Relaxed point defects in Ca11Al14O32 (C2)

Each is one defect in a periodic cell, named by the atoms that it adds and removes. Nearby atoms may have rearranged, and its site needn't be the most stable one. Unless it was free, the lattice is the bulk crystal's, which may come from another functional.

One interstitial Cu atom (Al14Ca11CuO32, net moment 0.8 μB), relaxed in r2SCAN with the lattice free:
58
Lattice="0.0773 5.993 8.4791 8.4876 -6.0143 0.0158 8.4697 5.989 0.0037" pbc="T T T"
O 9.797 3.897 0.285
O 11.571 -2.397 0.545
Ca 3.352 1.294 0.904
O 14.864 0.512 0.997
Al 5.285 -1.707 1.082
O 3.666 -1.064 1.183
Ca 5.406 4.326 1.19
O 8.123 1.709 1.299
O 6.495 -0.471 1.357
Al 10.522 4.502 1.799
O 9.833 6.141 1.897
Al 10.897 -1.921 2.12
O 9.462 -0.957 2.069
Al 6.679 1.107 2.132
O 5.284 2.128 2.18
O 14.184 3.071 2.223
Al 14.858 1.485 2.445
O 12.345 -1.26 2.894
O 2.327 2.515 2.908
Ca 9.676 1.3 3.094
O 16.453 1.942 3.121
O 10.162 3.507 3.135
Al 9.569 7.295 3.176
Ca 7.486 -1.738 3.255
O 7.374 0.633 3.703
O 5.7 6.688 3.83
Ca 4.265 2.677 4.244
Al 4.261 5.817 4.228
O 11.289 0.647 4.637
O 9.725 6.601 4.772
Ca 9.524 4.259 5.154
Al 7.481 1.298 5.314
O 15.067 3.499 5.317
Ca 7.326 7.228 5.413
O 9.076 1.968 5.462
Cu 13.269 2.827 5.517
O 4.661 4.671 5.505
O 6.229 2.478 5.597
Al 10.679 1.466 6.054
O 11.444 3.08 6.171
Al 6.115 4.092 6.337
O 7.564 5.03 6.345
Al 10.364 7.069 6.357
O 11.769 8.077 6.381
O 7.207 0.109 6.558
Al 14.926 4.507 6.73
O 8.908 7.706 7.144
O 10.505 5.485 7.153
Ca 3.166 4.357 7.298
Al 11.742 4.284 7.427
O 13.338 5.006 7.38
O 2.173 6.538 7.494
Ca 13.755 7.32 7.557
O 5.438 3.665 7.92
O 7.243 9.911 8.163
Ca 8.512 5.649 8.466
Ca 0.087 5.98 8.471
Al 8.55 8.794 8.464
